Relaxed surfaces of Na4CaBi2 (P21/m)

Miller indices refer to the conventional cell with roughly a = 9.0 Å, b = 5.0 Å, c = 9.0 Å, beta = 110.0°. A slab's termination, or an adsorbate's site, needn't be the most stable one. Unless it was free, the lattice is the bulk crystal's, which may come from another functional.

A (001) slab (8 Bi, 4 Ca and 16 Na atoms), relaxed in r2SCAN+rVV10:
28
Lattice="5.0659 0 0 0 9.4457 0 0 0 30.8235" pbc="T T F"
Na 1.266 9.427 7.381
Na 3.799 3.495 7.852
Na 3.799 6.952 8.175
Bi 1.266 5.343 9.031
Bi 3.799 0.501 9.094
Na 1.266 2.303 9.94
Ca 1.266 8.11 10.777
Ca 3.799 4.797 11.245
Na 3.799 1.178 12.293
Bi 1.266 2.958 13.02
Bi 3.799 7.543 13.033
Na 1.266 5.988 13.837
Na 1.266 9.319 14.44
Na 3.799 4.027 14.596
Na 1.266 3.004 16.227
Na 3.799 7.158 16.383
Na 3.799 1.043 16.987
Bi 3.799 4.073 17.804
Bi 1.266 8.934 17.79
Na 1.266 5.854 18.53
Ca 1.266 2.234 19.578
Ca 3.799 8.367 20.047
Na 3.799 4.728 20.883
Bi 1.266 6.53 21.729
Bi 3.799 1.688 21.792
Na 1.266 0.079 22.649
Na 1.266 3.536 22.972
Na 3.799 7.05 23.443

A (11-1) slab (12 Bi, 6 Ca and 24 Na atoms), relaxed in r2SCAN+rVV10 with the first 14 atoms held:
42
Lattice="10.5429 0 0 -5.2301 9.309 0 0 0 27.0596" pbc="T T F"
Na 2.687 5.794 11.839
Ca 6.377 5.915 11.76
Na 1.283 0.354 12.348
Na -0.954 4.864 12.442
Na 1.254 9.172 12.666
Bi 1.696 3.298 13.458
Bi 4.216 7.882 13.503
Bi 6.327 3.145 13.556
Bi -1.696 7.729 13.602
Na 9.289 1.855 14.393
Na 0.954 6.163 14.618
Na 3.947 1.364 14.712
Na -2.687 5.234 15.221
Ca 4.166 5.113 15.3
Na 3.703 1.344 7.743
Na 9.496 1.719 7.971
Na 6.635 6.947 8.097
Na 1.19 6.631 8.372
Ca 6.493 3.461 8.51
Bi 4.005 5.041 9.196
Bi 1.369 0.416 9.347
Bi 6.412 0.469 9.28
Bi -1.535 4.974 9.271
Na 1.146 3.456 9.94
Na 3.977 8.262 10.074
Na -1.341 7.997 10.345
Na 8.4 2.202 11.126
Ca 4.121 2.364 11.239
Ca -4.121 8.663 15.82
Na 2.143 8.825 15.933
Na 1.341 3.03 16.714
Na 6.566 2.766 16.985
Na -1.146 7.571 17.12
Bi 3.862 1.302 17.713
Bi 9.361 1.249 17.779
Bi 1.535 6.054 17.789
Bi 6.538 5.986 17.863
Ca 4.05 7.566 18.549
Na -1.19 4.396 18.688
Na 3.908 4.08 18.962
Na 1.047 9.308 19.089
Na 1.527 0.374 19.317
